Relaxed point defects in NaNdTi2O6 (Pmc21)

Each is one defect in a periodic cell, named by the atoms that it adds and removes. Nearby atoms may have rearranged, and its site needn't be the most stable one. Unless it was free, the lattice is the bulk crystal's, which may come from another functional.

O in place of one Ti atom (Na8Nd8O49Ti15, charge +3, atomic moments summing to 0.9 μB), loosely relaxed in r2SCAN:
80
Lattice="0 10.8239 0 0 0 -10.9036 -7.7443 5.412 -5.4518" pbc="T T T"
Na -7.68 6.86 -15.666
O -7.725 15.365 -15.701
O -7.67 9.597 -15.643
O -5.464 10.935 -14.563
O -5.426 5.909 -14.422
O -5.917 13.881 -14.086
O -5.921 8.096 -14.008
O -5.824 6.84 -13.499
Nd -3.655 4.057 -13.313
Nd -3.775 9.491 -13.205
O -7.722 11.871 -13.203
Ti -5.873 12.241 -13.115
O -3.888 12.515 -13.047
O -3.615 7.201 -12.808
O -5.477 10.619 -11.933
O -2.099 5.321 -11.784
O -2.242 10.762 -11.833
O -1.785 2.636 -11.722
O -1.536 8.054 -11.563
O -4.856 4.841 -11.447
O -6.01 13.184 -11.353
O -4.01 3.928 -10.612
Nd -3.765 12.198 -10.586
O -7.703 9.843 -10.523
Ti -1.713 4.065 -10.434
Nd -3.729 6.777 -10.441
O -3.892 9.139 -10.433
Ti -1.77 9.479 -10.41
Ti -5.823 9.666 -10.406
Na -0.056 6.631 -10.336
O -6.064 7.706 -10.33
Ti -6.1 14.706 -10.235
O -2.277 2.76 -9.112
O -2.221 5.447 -9.089
O -2.427 10.878 -9.1
O -5.404 10.967 -9.118
O -5.43 5.419 -9.025
O -6.009 8.203 -8.932
O -1.869 8.236 -8.899
O -6.039 13.743 -8.665
Nd -3.819 9.436 -7.807
O -0.27 1.109 -7.69
Na -0.005 4.025 -7.652
Nd -3.805 4.068 -7.704
O -7.734 6.376 -7.722
Ti -1.787 6.772 -7.705
Na -0.047 9.601 -7.679
O -7.689 11.725 -7.68
Ti -1.965 12.164 -7.727
Ti -5.879 6.57 -7.614
O -3.897 7.043 -7.632
Ti -5.925 12.162 -7.639
O -4.034 12.565 -7.415
O -2.265 5.362 -6.387
O -5.453 10.64 -6.382
O -1.921 2.72 -6.265
O -5.512 5.257 -6.305
O -2.399 10.741 -6.346
O -5.923 7.963 -6.155
O -1.851 8.013 -6.182
O -6.105 13.265 -5.912
Na -0.295 1.321 -5.18
Nd -3.786 6.733 -5.153
O -0.021 9.887 -5.158
Ti -1.76 4.081 -5.005
Ti -5.784 9.478 -5.038
Ti -1.858 9.461 -4.964
Nd -3.847 12.214 -5.025
Na -0.142 6.755 -4.85
Ti -5.96 14.739 -4.907
O -3.969 3.847 -4.814
O -3.898 9.053 -4.749
O -2.221 5.548 -3.682
O -2.284 10.917 -3.675
O -1.801 2.802 -3.538
O -1.654 8.297 -3.436
Ti -1.781 1.341 -2.257
Na -0.039 3.966 -2.22
Ti -1.811 6.832 -2.218
Na -0.046 9.428 -2.02

O in place of one Ti atom (Na8Nd8O49Ti15, charge -1, atomic moments summing to 0.9 μB), loosely relaxed in r2SCAN:
80
Lattice="0 10.8239 0 0 0 -10.9036 -7.7443 5.412 -5.4518" pbc="T T T"
O -7.72 15.183 -15.849
Na -7.739 12.198 -15.701
O -5.466 10.864 -14.513
O -5.955 13.621 -14.222
O -6.822 7.146 -14.122
O -6.326 8.417 -13.995
Nd -3.906 4.11 -13.305
Nd -3.873 9.463 -13.198
Na -7.539 15.102 -13.158
O -7.552 6.73 -13.073
O -3.729 7.155 -13.07
Ti -5.928 12.157 -13.083
O -3.863 12.516 -13.01
O -5.421 5.094 -11.78
O -2.316 5.227 -11.85
O -2.249 10.65 -11.814
O -5.398 10.67 -11.792
O -1.79 2.499 -11.469
O -1.718 7.868 -11.45
O -5.986 13.231 -11.43
O -5.885 7.993 -11.28
Na -0.111 1.197 -10.679
Nd -3.965 6.724 -10.703
Nd -3.841 12.118 -10.554
O -0.002 4.443 -10.499
Ti -1.838 4.055 -10.418
Na -7.594 6.719 -10.449
Ti -1.825 9.37 -10.387
O -7.738 9.858 -10.359
Ti -5.892 14.821 -10.426
Ti -5.899 9.473 -10.328
O -3.86 3.653 -10.193
O -3.784 9.112 -10.194
O -5.486 5.628 -9.128
O -2.313 5.623 -9.139
O -2.174 11.038 -9.07
O -5.317 11.029 -9.033
O -1.732 2.993 -8.695
O -1.683 8.371 -8.673
O -5.984 13.762 -8.679
O -5.957 8.421 -8.6
Nd -3.892 4.169 -7.827
Nd -3.794 9.48 -7.82
Ti -1.992 1.478 -7.666
O -0.009 6.363 -7.664
Ti -5.895 6.814 -7.68
Ti -1.845 6.785 -7.675
O -7.72 11.762 -7.7
Ti -5.962 12.226 -7.654
Na -7.725 14.922 -7.577
O -3.872 7.113 -7.495
O -3.81 12.613 -7.492
Na -0.132 4.076 -7.32
O -5.496 5.219 -6.433
O -2.255 5.231 -6.396
O -5.378 10.62 -6.37
O -2.283 10.68 -6.351
O -1.641 2.445 -5.985
O -1.811 7.891 -5.996
O -5.947 13.199 -5.99
O -5.995 7.838 -5.892
Nd -3.902 6.689 -5.043
Ti -5.897 9.486 -5.015
O -0.004 9.81 -4.992
Nd -3.878 12.13 -5.027
Ti -5.877 14.861 -4.957
O -3.808 3.616 -4.913
Ti -1.832 4.002 -4.941
Ti -1.803 9.426 -4.938
Na -0.046 6.773 -4.826
O -3.926 9.035 -4.699
O -5.328 5.33 -3.768
O -2.257 5.539 -3.682
O -2.296 10.941 -3.63
O -1.781 2.91 -3.288
O -1.655 8.346 -3.29
Ti -1.871 6.797 -2.263
O -0.003 1.039 -2.207
Ti -1.87 1.371 -2.249
Na -0.069 4.053 -2.139

O in place of one Ti atom (Na8Nd8O49Ti15, charge -3, atomic moments summing to 0.8 μB), loosely relaxed in r2SCAN:
80
Lattice="0 10.8239 0 0 0 -10.9036 -7.7443 5.412 -5.4518" pbc="T T T"
Na -7.714 6.66 -16.036
O -7.738 15.202 -15.928
Na -7.698 12.214 -15.739
O -5.403 11.073 -14.587
O -5.95 8.601 -14.222
O -5.96 13.73 -14.202
O -7.601 6.757 -13.775
Nd -3.919 4.196 -13.33
Nd -3.928 9.421 -13.272
O -7.735 11.816 -13.194
O -3.713 7.124 -13.059
Ti -5.888 12.177 -13.127
O -3.848 12.622 -12.96
Na -7.638 9.361 -12.91
Na -7.665 14.568 -12.875
O -2.311 5.226 -11.853
O -5.401 10.685 -11.853
O -5.373 5.093 -11.751
O -2.288 10.667 -11.824
O -1.726 2.484 -11.433
O -1.724 7.874 -11.443
O -6.034 13.257 -11.436
O -5.959 7.988 -11.342
Nd -3.981 6.723 -10.714
O -0.021 4.484 -10.486
Nd -3.854 12.135 -10.542
Ti -1.837 4.033 -10.384
Ti -1.841 9.41 -10.392
Ti -5.899 9.46 -10.374
O -7.724 9.914 -10.406
Ti -5.884 14.828 -10.401
O -7.743 15.243 -10.385
Na -7.624 6.727 -10.332
O -3.856 3.64 -10.197
O -3.823 9.108 -10.235
O -2.348 5.658 -9.159
O -5.459 5.632 -9.121
O -5.352 11.031 -9.077
O -2.228 11.024 -9.103
O -1.774 3.089 -8.682
O -5.979 8.408 -8.67
O -1.718 8.38 -8.702
O -5.953 13.752 -8.686
Nd -3.89 4.112 -7.816
Nd -3.851 9.531 -7.801
Ti -1.85 1.444 -7.681
Ti -5.897 6.823 -7.674
Ti -1.865 6.768 -7.706
O -7.705 11.775 -7.681
Ti -5.921 12.184 -7.616
Na -7.711 14.921 -7.595
O -3.857 7.166 -7.492
O -3.751 12.597 -7.529
O -0.045 0.549 -7.293
O -5.478 5.261 -6.44
O -2.265 5.274 -6.413
O -5.366 10.701 -6.397
O -2.336 10.68 -6.339
O -1.562 2.491 -6.036
O -5.978 7.894 -6.001
O -1.708 7.919 -6.021
O -5.918 13.278 -6.016
Nd -3.851 12.139 -5.108
Ti -1.805 4.04 -4.967
Nd -3.914 6.734 -5.046
O -3.776 3.65 -4.935
Ti -5.938 9.425 -4.876
Ti -1.829 9.435 -4.946
Ti -5.896 14.908 -4.93
Na -0.015 6.801 -4.758
O -3.829 9.09 -4.794
O -5.337 5.424 -3.817
O -2.236 5.57 -3.707
O -2.292 10.987 -3.623
O -1.746 2.937 -3.3
O -1.671 8.353 -3.278
O -0.001 1.039 -2.217
Ti -1.881 1.393 -2.235
Ti -1.857 6.801 -2.235
Na -0.026 4.049 -2.057

Na in place of one O atom (Na9Nd8O47Ti16, charge +1), loosely relaxed in r2SCAN:
80
Lattice="0 10.8239 0 0 0 -10.9036 -7.7443 5.412 -5.4518" pbc="T T T"
Na -7.721 6.724 -15.906
O -7.74 9.826 -15.946
O -5.539 5.604 -14.585
O -5.423 10.973 -14.595
O -6.019 8.378 -14.205
O -5.94 13.732 -14.228
Nd -3.896 4.07 -13.287
Nd -3.831 9.538 -13.296
Ti -5.759 6.874 -13.212
O -7.742 11.834 -13.216
Ti -5.909 12.175 -13.172
Na -7.741 14.653 -13.105
O -3.874 12.509 -13.014
O -3.89 7.149 -12.945
O -5.557 5.237 -11.85
O -2.322 5.252 -11.851
O -5.478 10.646 -11.872
O -2.299 10.669 -11.845
O -1.789 2.477 -11.469
O -6.12 7.867 -11.451
O -1.78 7.897 -11.5
O -5.972 13.283 -11.512
Nd -3.9 12.144 -10.594
Nd -3.906 6.726 -10.533
Ti -1.834 4.044 -10.438
Na -0.017 6.753 -10.386
Ti -1.826 9.409 -10.436
Ti -5.874 9.462 -10.422
O 0 9.785 -10.446
Ti -5.884 14.811 -10.419
O -3.878 3.692 -10.291
O -3.896 9.095 -10.311
O -7.743 9.825 -10.322
Na -7.728 12.188 -10.293
O -7.743 15.098 -10.343
Na -7.742 7.468 -9.706
O -2.301 5.549 -9.143
O -5.483 5.561 -9.114
O -5.419 10.976 -9.122
O -2.285 10.996 -9.14
O -1.726 2.938 -8.765
O -1.803 8.319 -8.781
O -5.933 13.712 -8.76
O -5.936 8.334 -8.721
Ti -1.994 1.413 -7.79
Nd -3.893 4.126 -7.844
Nd -3.862 9.462 -7.834
O -7.742 6.454 -7.651
Ti -1.842 6.767 -7.708
Ti -5.901 12.187 -7.677
Na -7.74 14.899 -7.69
Ti -5.883 6.771 -7.649
O -3.861 7.087 -7.562
Na -7.734 9.502 -7.554
Na -0.012 4.046 -7.536
O -3.87 12.58 -7.467
O -2.26 5.234 -6.418
O -5.445 5.256 -6.395
O -2.181 10.637 -6.417
O -5.411 10.664 -6.402
O -1.763 7.865 -6.063
Na -0.01 0.709 -5.988
O -1.657 2.462 -5.985
O -5.938 7.899 -6.016
O -5.997 13.299 -6.036
Nd -3.849 6.716 -5.132
Nd -3.822 12.155 -5.079
Ti -1.852 4.039 -4.976
Ti -1.862 9.394 -4.965
Ti -5.904 9.466 -4.987
Ti -5.91 14.819 -4.984
O -3.864 3.706 -4.851
O -3.859 9.096 -4.836
O -2.347 5.561 -3.657
O -2.251 10.967 -3.67
O -1.807 2.928 -3.266
O -1.8 8.296 -3.311
Ti -1.868 1.371 -2.195
O 0.001 6.403 -2.201
Ti -1.814 6.761 -2.237

Na in place of one O atom (Na9Nd8O47Ti16, charge +3), loosely relaxed in r2SCAN:
80
Lattice="0 10.8239 0 0 0 -10.9036 -7.7443 5.412 -5.4518" pbc="T T T"
Na -7.645 6.807 -15.794
O -7.695 9.855 -15.793
Na -7.645 12.172 -15.776
O -7.712 15.192 -15.798
O -5.577 5.592 -14.553
O -5.396 10.968 -14.485
O -5.948 8.356 -14.193
O -5.838 13.725 -14.236
O -3.808 7.013 -13.256
Nd -3.829 4.122 -13.189
Ti -5.784 6.788 -13.159
Nd -3.859 9.438 -13.206
O -7.717 11.955 -13.184
Ti -5.85 12.215 -13.083
O -3.82 12.609 -12.921
Na -7.567 14.909 -12.91
O -7.683 6.6 -12.828
O -2.179 5.34 -11.801
O -5.403 5.381 -11.791
O -1.962 8.101 -11.686
O -2.377 10.73 -11.687
O -5.344 10.789 -11.732
O -1.659 2.572 -11.563
O -5.291 8.181 -11.469
O -5.982 13.423 -11.5
Nd -3.638 6.656 -10.492
O -7.699 9.722 -10.473
Ti -1.754 4.027 -10.379
Na -6.604 6.747 -10.421
Ti -1.71 9.525 -10.369
Nd -3.801 12.257 -10.419
O -3.817 3.79 -10.346
Ti -5.926 9.581 -10.35
Ti -5.85 14.851 -10.342
O -7.683 15.399 -10.335
O -2.232 8.187 -9.087
O -5.289 10.884 -9.075
O -2.199 5.452 -9
O -5.317 5.559 -9.045
O -2.281 10.832 -9.006
O -1.781 2.762 -8.91
O -5.723 8.302 -8.852
O -5.886 13.715 -8.792
O -7.709 6.489 -7.779
Nd -3.799 4.088 -7.735
Na -0.067 4.093 -7.704
O -7.672 11.834 -7.683
Ti -5.815 12.18 -7.652
Na -7.668 14.909 -7.706
Ti -1.806 1.371 -7.634
Ti -5.839 6.787 -7.628
Ti -1.837 6.795 -7.644
O -3.865 12.54 -7.577
Na -7.717 9.388 -7.545
Nd -3.79 9.464 -7.538
O -3.837 7.082 -7.381
O -5.493 5.281 -6.36
O -2.185 5.436 -6.297
O -1.666 8.225 -6.33
O -5.43 10.742 -6.31
O -1.911 2.716 -6.204
O -2.294 10.873 -6.232
O -5.963 7.984 -6.06
O -5.93 13.354 -6.051
Nd -3.851 6.721 -4.972
Nd -3.936 12.205 -4.994
Ti -1.859 4.082 -4.919
Na -0.047 6.81 -4.932
O -3.822 9.094 -4.873
Ti -5.869 9.457 -4.9
Ti -1.781 9.451 -4.908
Ti -5.83 14.849 -4.949
Na -0.946 1.265 -4.826
O -3.868 3.838 -4.832
O -2.164 5.485 -3.622
O -1.655 8.194 -3.52
O -2.312 10.893 -3.537
O -1.823 2.815 -3.428
Ti -1.856 1.371 -2.155
Ti -1.752 6.779 -2.232

Na in place of one O atom (Na9Nd8O47Ti16, charge +2, atomic moments summing to 0.6 μB), loosely relaxed in r2SCAN:
80
Lattice="0 10.8239 0 0 0 -10.9036 -7.7443 5.412 -5.4518" pbc="T T T"
Na -7.735 6.74 -15.922
O -7.742 9.824 -15.942
O -5.506 5.594 -14.569
O -5.434 10.963 -14.585
O -6.013 8.354 -14.207
O -5.929 13.722 -14.237
Nd -3.886 4.058 -13.275
Nd -3.824 9.559 -13.3
Ti -5.708 6.863 -13.193
O -7.743 11.845 -13.205
Ti -5.909 12.171 -13.166
O -3.891 7.168 -12.959
O -3.872 12.491 -13.021
O -5.566 5.254 -11.863
O -5.48 10.648 -11.864
O -2.331 5.27 -11.847
O -2.288 10.673 -11.834
O -1.803 2.497 -11.482
O -6.115 7.861 -11.466
O -1.771 7.904 -11.508
O -5.962 13.292 -11.518
Nd -3.892 12.143 -10.583
Nd -3.897 6.718 -10.508
Ti -1.836 4.051 -10.433
Na -0.012 6.755 -10.365
Ti -1.826 9.412 -10.434
Ti -5.88 9.463 -10.423
O -0.003 9.796 -10.403
Ti -5.886 14.809 -10.415
O -7.743 15.095 -10.357
O -3.886 3.698 -10.292
O -3.897 9.092 -10.318
O -7.742 9.811 -10.333
Na -7.74 12.184 -10.322
Na -7.741 7.47 -9.703
O -2.296 5.542 -9.134
O -5.491 5.556 -9.112
O -5.412 10.977 -9.111
O -2.278 10.994 -9.123
O -1.73 2.927 -8.768
O -1.815 8.308 -8.79
O -5.939 13.702 -8.764
O -5.93 8.333 -8.728
Ti -2.039 1.427 -7.764
Nd -3.906 4.141 -7.843
Nd -3.862 9.467 -7.825
Ti -5.887 6.772 -7.651
Ti -1.844 6.763 -7.706
Na 0 9.196 -7.656
O -7.742 11.791 -7.683
Ti -5.921 12.179 -7.682
Na -0.012 4.056 -7.557
O -7.743 6.46 -7.644
O -3.864 7.075 -7.571
Na -7.738 9.485 -7.54
O -3.865 12.591 -7.483
O -2.26 5.237 -6.41
O -5.457 5.261 -6.383
O -5.409 10.68 -6.394
O -2.175 10.66 -6.417
O -1.775 7.879 -6.071
Na -0.008 0.708 -6.001
O -1.647 2.459 -6.009
O -5.929 7.91 -6.025
O -5.994 13.311 -6.047
Nd -3.851 6.718 -5.128
Nd -3.836 12.143 -5.061
Ti -1.856 4.043 -4.978
Ti -1.861 9.397 -4.961
Ti -5.904 9.465 -4.981
Ti -5.915 14.822 -4.979
O -3.862 3.697 -4.857
O -3.855 9.103 -4.838
O -2.336 5.561 -3.652
O -2.245 10.966 -3.666
O -1.812 2.922 -3.279
O -1.799 8.286 -3.315
Ti -1.864 1.37 -2.198
Ti -1.808 6.759 -2.237
Na 0 9.495 -2.25

Na in place of one Nd atom (Na9Nd7O48Ti16, charge -2), loosely relaxed in r2SCAN:
80
Lattice="0 10.8239 0 0 0 -10.9036 -7.7443 5.412 -5.4518" pbc="T T T"
O -7.727 9.827 -15.861
O -7.742 15.243 -15.859
Na -7.725 6.759 -15.761
O -5.469 5.567 -14.564
O -5.44 10.996 -14.549
O -5.991 8.361 -14.176
O -5.967 13.757 -14.185
Nd -3.874 4.111 -13.316
Nd -3.873 9.488 -13.286
O -7.737 6.407 -13.151
Ti -5.883 6.762 -13.177
Ti -5.923 12.208 -13.135
O -3.861 12.572 -12.969
O -3.861 7.135 -12.936
O -5.449 5.244 -11.846
O -2.29 5.243 -11.845
O -5.438 10.662 -11.836
O -2.304 10.662 -11.835
O -1.734 2.478 -11.451
O -5.993 7.899 -11.467
O -1.742 7.901 -11.469
O -6.001 13.302 -11.451
Nd -3.875 6.718 -10.538
Nd -3.876 12.141 -10.543
Ti -1.808 4.038 -10.399
Ti -5.914 9.421 -10.404
Ti -1.831 9.423 -10.406
O -7.742 9.832 -10.407
Ti -5.933 14.858 -10.398
O -3.871 3.678 -10.257
Na 0 6.757 -10.294
O -3.87 9.087 -10.263
O -5.465 5.57 -9.133
O -2.274 5.567 -9.134
O -5.436 10.986 -9.096
O -2.299 10.985 -9.098
O -1.765 8.333 -8.755
O -1.753 2.928 -8.732
O -5.976 8.337 -8.748
O -5.986 13.756 -8.728
Nd -3.875 4.11 -7.831
Nd -3.873 9.48 -7.818
Ti -1.837 1.382 -7.664
O -7.739 6.422 -7.711
O 0 6.422 -7.712
Ti -5.923 12.201 -7.662
Na -0.014 4.078 -7.583
Ti -5.881 6.78 -7.642
Ti -1.884 6.788 -7.639
O -3.863 7.102 -7.627
Na -7.737 9.457 -7.583
Na -0.019 9.452 -7.576
Na -7.741 14.9 -7.58
O -3.862 12.573 -7.527
O -5.531 5.202 -6.452
O -2.211 5.204 -6.451
O -5.444 10.67 -6.388
O -2.3 10.671 -6.387
O -6.024 7.932 -6.064
O -1.706 7.938 -6.071
O -1.744 2.476 -5.997
O -5.992 13.3 -5.997
Na -3.884 6.718 -5.113
Nd -3.876 12.128 -5.099
Ti -1.863 4.079 -4.977
Ti -5.853 9.386 -4.955
Ti -1.89 9.393 -4.956
O -0.012 9.827 -4.959
Ti -5.882 14.901 -4.974
Na -0.025 6.76 -4.862
Na -0.009 1.345 -4.838
O -3.868 3.672 -4.849
O -3.869 9.149 -4.819
O -2.262 5.566 -3.661
O -2.289 10.997 -3.65
O -1.773 2.93 -3.285
O -1.749 8.359 -3.279
Ti -1.879 6.769 -2.277
Ti -1.837 1.391 -2.231
O -0.003 6.409 -2.246

Na in place of one Nd atom (Na9Nd7O48Ti16, charge -1, atomic moments summing to 0.9 μB), loosely relaxed in r2SCAN:
80
Lattice="0 10.8239 0 0 0 -10.9036 -7.7443 5.412 -5.4518" pbc="T T T"
O -7.729 9.812 -15.869
Na -7.721 6.761 -15.759
O -5.475 5.562 -14.56
O -5.455 10.988 -14.55
O -5.982 8.358 -14.187
O -5.956 13.749 -14.192
Nd -3.875 4.122 -13.318
Nd -3.875 9.475 -13.259
Ti -5.885 6.762 -13.178
O -7.737 6.416 -13.147
O -7.74 11.858 -13.137
Ti -5.901 12.218 -13.128
O -3.862 12.565 -12.976
O -3.861 7.124 -12.944
O -5.45 5.248 -11.839
O -2.294 5.247 -11.839
O -5.438 10.669 -11.83
O -2.298 10.67 -11.83
O -1.735 2.48 -11.461
O -5.98 7.908 -11.476
O -1.75 7.911 -11.479
O -5.987 13.306 -11.458
Nd -3.872 6.732 -10.547
Nd -3.873 12.131 -10.532
Ti -1.826 4.027 -10.405
Ti -5.913 9.43 -10.405
Ti -1.831 9.426 -10.404
O -7.737 9.824 -10.393
O -0.001 9.825 -10.389
Ti -5.92 14.855 -10.396
O -3.866 3.679 -10.259
Na -0.011 6.76 -10.312
O -3.866 9.105 -10.271
O -5.451 5.566 -9.133
O -2.267 5.572 -9.13
O -5.439 10.979 -9.089
O -2.294 10.98 -9.09
O -5.944 8.318 -8.758
O -1.794 8.32 -8.76
O -1.763 2.926 -8.741
O -5.981 13.753 -8.737
Nd -3.876 4.099 -7.82
Nd -3.872 9.487 -7.813
Ti -1.835 1.383 -7.663
O -7.74 6.425 -7.719
Ti -5.924 12.201 -7.661
Na -0.015 4.071 -7.584
Ti -5.895 6.753 -7.647
Ti -1.873 6.767 -7.639
O -3.86 7.084 -7.605
Na -7.741 9.461 -7.599
Na -0.017 9.462 -7.596
O -3.863 12.566 -7.528
O -5.546 5.206 -6.45
O -2.196 5.207 -6.452
O -5.443 10.675 -6.381
O -2.3 10.677 -6.379
O -5.984 7.943 -6.078
O -1.761 7.948 -6.079
O -1.749 2.482 -6.001
O -5.99 13.306 -6
Na -3.879 6.695 -5.078
Nd -3.879 12.148 -5.099
Ti -1.864 4.073 -4.976
O -0.013 9.811 -4.971
Ti -5.885 14.896 -4.97
Na -0.001 1.349 -4.86
O -3.867 3.689 -4.861
Na -0.036 6.764 -4.858
Ti -5.872 9.408 -4.945
Ti -1.877 9.424 -4.938
O -3.871 9.167 -4.818
O -2.254 5.558 -3.657
O -2.297 10.985 -3.651
O -1.784 2.921 -3.29
O -1.758 8.357 -3.288
Ti -1.875 6.769 -2.278
Ti -1.846 1.392 -2.232
O -0.002 6.413 -2.244
Na -0.001 9.47 -2.125

Na in place of one Ti atom (Na9Nd8O48Ti15, charge -3), loosely relaxed in r2SCAN:
80
Lattice="0 10.8239 0 0 0 -10.9036 -7.7443 5.412 -5.4518" pbc="T T T"
Na -7.72 12.178 -15.765
Na -7.693 6.779 -15.571
O -5.436 11.079 -14.604
O -6.009 8.583 -14.225
O -6.005 13.762 -14.175
Nd -3.887 4.131 -13.336
Nd -3.916 9.483 -13.31
Na -5.911 6.76 -13.096
Ti -5.918 12.204 -13.141
O -3.733 7.183 -12.997
Na -7.721 9.415 -12.957
O -3.868 12.586 -12.974
Na -7.708 14.866 -12.988
O -2.322 5.219 -11.852
O -2.312 10.644 -11.861
O -5.442 10.653 -11.862
O -5.356 5.098 -11.769
O -1.727 2.451 -11.448
O -1.705 7.886 -11.431
O -6.031 13.253 -11.43
O -6.002 7.917 -11.272
Nd -3.919 6.724 -10.625
Nd -3.895 12.117 -10.557
O -0.03 4.455 -10.506
Ti -1.842 4.004 -10.395
Na -7.732 6.729 -10.366
Ti -5.922 9.438 -10.384
Ti -1.852 9.448 -10.401
O -0.012 9.87 -10.449
Ti -5.901 14.831 -10.407
O -3.86 9.082 -10.258
O -3.856 3.618 -10.201
O -5.448 5.606 -9.121
O -2.315 5.603 -9.136
O -5.439 11.015 -9.11
O -2.371 10.971 -9.147
O -1.719 2.969 -8.736
O -1.727 8.363 -8.718
O -6.004 13.776 -8.704
O -5.997 8.404 -8.643
O -0.174 0.833 -7.785
Nd -3.875 4.073 -7.828
Nd -3.892 9.528 -7.83
Ti -1.804 1.352 -7.681
O -0.007 6.378 -7.728
Ti -5.925 6.804 -7.677
Ti -1.851 6.793 -7.705
O -7.739 11.803 -7.682
Ti -5.914 12.21 -7.638
O -3.862 7.162 -7.527
O -3.89 12.574 -7.543
Na -7.725 14.891 -7.542
O -5.46 5.229 -6.452
O -2.294 5.257 -6.405
O -5.423 10.681 -6.408
O -2.332 10.663 -6.372
O -1.694 2.491 -6.019
O -6.002 7.848 -5.981
O -1.726 7.894 -6.013
O -5.99 13.289 -6.001
Nd -3.886 6.724 -5.113
Nd -3.879 12.138 -5.137
Ti -1.838 4.024 -4.968
O -0.015 4.468 -4.968
Ti -1.835 9.435 -4.956
O -0.007 9.843 -4.99
O -3.829 3.637 -4.889
Ti -5.947 9.414 -4.904
Ti -5.915 14.913 -4.943
Na -0.022 6.773 -4.783
O -3.853 9.085 -4.825
O -5.342 5.457 -3.816
O -2.275 5.586 -3.687
O -2.306 10.995 -3.661
O -1.754 2.94 -3.277
O -1.692 8.365 -3.29
O -0.01 0.99 -2.282
Ti -1.856 1.384 -2.227
Ti -1.861 6.815 -2.225
Na -0.022 4.082 -2.085

Na in place of one Ti atom (Na9Nd8O48Ti15, charge -2, atomic moments summing to 0.9 μB), loosely relaxed in r2SCAN:
80
Lattice="0 10.8239 0 0 0 -10.9036 -7.7443 5.412 -5.4518" pbc="T T T"
Na -7.72 12.184 -15.762
Na -7.718 6.777 -15.586
O -5.444 11.051 -14.586
O -6 8.585 -14.23
O -5.997 13.738 -14.19
Nd -3.882 4.125 -13.343
Nd -3.899 9.482 -13.301
Na -5.9 6.756 -13.083
Ti -5.925 12.198 -13.122
O -3.728 7.18 -13
Na -7.73 9.413 -12.954
O -3.87 12.576 -12.978
Na -7.714 14.876 -12.999
O -2.316 5.22 -11.853
O -5.444 10.656 -11.855
O -2.305 10.65 -11.857
O -5.333 5.084 -11.755
O -1.737 2.465 -11.458
O -1.709 7.888 -11.435
O -6.03 13.258 -11.429
O -5.998 7.906 -11.26
Nd -3.918 6.729 -10.621
Nd -3.89 12.104 -10.559
O -0.025 4.455 -10.506
Ti -1.833 4.02 -10.408
Ti -5.921 9.435 -10.38
Ti -1.849 9.446 -10.4
O -0.011 9.866 -10.445
Ti -5.92 14.831 -10.385
O -3.858 9.089 -10.256
O -3.857 3.627 -10.213
O -5.447 5.598 -9.114
O -2.313 5.6 -9.133
O -5.442 11.012 -9.105
O -2.362 10.972 -9.142
O -1.745 2.963 -8.754
O -1.732 8.357 -8.725
O -5.998 13.775 -8.707
O -5.992 8.402 -8.643
O -0.168 0.865 -7.789
Nd -3.877 4.08 -7.814
Nd -3.881 9.526 -7.827
Ti -1.821 1.357 -7.679
O -0.007 6.377 -7.721
Ti -5.924 6.795 -7.679
Ti -1.851 6.791 -7.701
O -7.736 11.803 -7.68
Ti -5.916 12.201 -7.633
O -3.889 12.567 -7.552
O -3.863 7.158 -7.526
Na -7.734 14.892 -7.531
O -5.461 5.238 -6.446
O -2.292 5.261 -6.405
O -5.42 10.687 -6.404
O -2.32 10.664 -6.374
O -1.713 2.496 -6.029
O -6.004 7.852 -5.977
O -1.727 7.899 -6.017
O -5.982 13.294 -6.011
Nd -3.879 6.725 -5.106
Nd -3.875 12.142 -5.131
Ti -1.837 4.032 -4.965
O -0.014 4.46 -4.972
Ti -1.84 9.433 -4.958
O -0.004 9.849 -4.994
Na -0.005 1.327 -4.905
O -3.828 3.646 -4.895
Ti -5.94 9.426 -4.927
Ti -5.917 14.92 -4.943
Na -0.025 6.767 -4.784
O -3.853 9.09 -4.832
O -5.346 5.452 -3.808
O -2.267 5.584 -3.686
O -2.302 10.99 -3.66
O -1.762 2.931 -3.289
O -1.691 8.363 -3.297
O -0.008 0.993 -2.281
Ti -1.853 1.381 -2.227
Ti -1.856 6.817 -2.227
Na -0.038 4.076 -2.099
